Relaxed surfaces of Na3VSe4 (P-421c)

Miller indices refer to the conventional cell with roughly a = 7.3 Å, c = 7.4 Å. A slab's termination, or an adsorbate's site, needn't be the most stable one. Unless it was free, the lattice is the bulk crystal's, which may come from another functional.

A (101) slab (12 Na, 16 Se and 4 V atoms), relaxed in r2SCAN+rVV10 with the first 8 atoms held:
32
Lattice="7.2156 0 0 0 10.3738 0 0 0 25.1883" pbc="T T F"
Se 1.505 2.828 11.715
Se 4.734 7.752 11.987
Na 3.608 4.956 12.208
Na 3.608 0.168 12.594
Na 0 5.355 12.594
Na 0 0.567 12.981
Se 1.126 8.145 13.201
Se 5.113 2.695 13.473
Se 0.939 2.664 7.971
Na 7.193 5.479 8.04
Na 0.094 10.248 7.967
Se 5.441 7.864 8.264
Na 3.5 2.349 9.53
Se 2.325 6.16 9.667
Se 2.537 9.789 9.725
V 3.778 7.884 9.882
V 7.168 2.648 10.044
Se 5.692 4.374 10.182
Se 5.971 0.73 10.355
Na 0.103 8.198 10.521
Na 3.711 7.699 14.667
Se 2.364 4.792 14.833
Se 2.084 1.149 15.007
V 3.56 2.875 15.144
V 0.171 8.012 15.307
Se 6.145 6.108 15.463
Se 5.933 9.736 15.522
Na 7.108 3.174 15.658
Se 1.834 8.033 16.924
Na 3.586 0.044 17.148
Se 4.547 2.859 17.218
Na 3.702 5.649 17.221

A (101) slab with H added as an adsorbate (1 H, 12 Na, 16 Se and 4 V atoms, net moment 1 μB), relaxed in r2SCAN+rVV10 with the first 17 atoms held:
33
Lattice="7.2156 0 0 0 10.3738 0 0 0 25.1883" pbc="T T F"
Se 0.939 2.664 6.721
Na 0.094 10.248 6.717
Na 7.193 5.479 6.79
Se 5.441 7.864 7.014
Na 3.5 2.349 8.28
Se 2.325 6.16 8.417
Se 2.537 9.789 8.475
V 3.778 7.884 8.632
V 7.168 2.648 8.794
Se 5.692 4.374 8.932
Se 5.971 0.73 9.105
Na 0.103 8.198 9.271
Se 1.505 2.828 10.465
Se 4.734 7.752 10.737
Na 3.608 4.956 10.958
Na 3.608 0.168 11.344
Na 0 5.355 11.344
Na 7.204 0.542 11.782
Se 1.168 8.203 12.05
Se 5.104 2.57 12.375
Na 3.696 7.597 13.434
Se 2.402 4.768 13.626
Se 1.953 1.148 13.87
V 3.508 2.815 13.996
Se 6.1 6.115 14.246
V 0.384 7.915 14.217
Na 7.081 3.383 14.5
H 6.491 0.435 14.578
Se 5.83 9.494 14.69
Se 1.989 7.872 15.886
Na 3.843 5.603 16.043
Na 3.371 0.025 16.072
Se 4.489 2.779 16.067

A (101) slab with H added as an adsorbate (1 H, 12 Na, 16 Se and 4 V atoms, net moment 1 μB), relaxed in r2SCAN+rVV10 with the first 17 atoms held:
33
Lattice="7.2156 0 0 0 10.3738 0 0 0 25.1883" pbc="T T F"
Se 0.939 2.664 6.721
Na 0.094 10.248 6.717
Na 7.193 5.479 6.79
Se 5.441 7.864 7.014
Na 3.5 2.349 8.28
Se 2.325 6.16 8.417
Se 2.537 9.789 8.475
V 3.778 7.884 8.632
V 7.168 2.648 8.794
Se 5.692 4.374 8.932
Se 5.971 0.73 9.105
Na 0.103 8.198 9.271
Se 1.505 2.828 10.465
Se 4.734 7.752 10.737
Na 3.608 4.956 10.958
Na 3.608 0.168 11.344
Na 0 5.355 11.344
Na 7.155 0.541 11.841
Se 1.145 8.185 12.125
Se 5.068 2.721 12.354
Na 3.717 7.615 13.372
Se 2.311 4.844 13.63
Se 2.005 1.21 13.853
V 3.49 2.925 13.991
V 7.15 8.053 14.146
Se 6.085 6.046 14.349
Se 5.676 9.784 14.257
Na 7.047 3.203 14.491
Se 1.801 8.17 15.832
Na 3.559 0.195 16.003
Na 3.701 5.683 15.993
Se 4.464 2.929 16.085
H 1.128 7.762 17.073

A (101) slab (12 Na, 16 Se and 4 V atoms), relaxed in r2SCAN+rVV10 with the first 17 atoms held:
32
Lattice="7.2156 0 0 0 10.3738 0 0 0 25.1883" pbc="T T F"
Se 0.939 2.664 6.721
Na 0.094 10.248 6.717
Na 7.193 5.479 6.79
Se 5.441 7.864 7.014
Na 3.5 2.349 8.28
Se 2.325 6.16 8.417
Se 2.537 9.789 8.475
V 3.778 7.884 8.632
V 7.168 2.648 8.794
Se 5.692 4.374 8.932
Se 5.971 0.73 9.105
Na 0.103 8.198 9.271
Se 1.505 2.828 10.465
Se 4.734 7.752 10.737
Na 3.608 4.956 10.958
Na 3.608 0.168 11.344
Na 0 5.355 11.344
Na 7.177 0.513 11.852
Se 1.134 8.11 12.063
Se 5.162 2.689 12.334
Na 3.74 7.683 13.466
Se 2.384 4.77 13.615
Se 2.096 1.125 13.787
V 3.568 2.854 13.959
V 0.176 7.974 14.162
Se 6.156 6.067 14.291
Se 5.934 9.694 14.384
Na 7.13 3.156 14.507
Se 1.848 7.991 15.767
Na 3.551 0.027 15.964
Se 4.523 2.834 16.049
Na 3.705 5.619 16.024
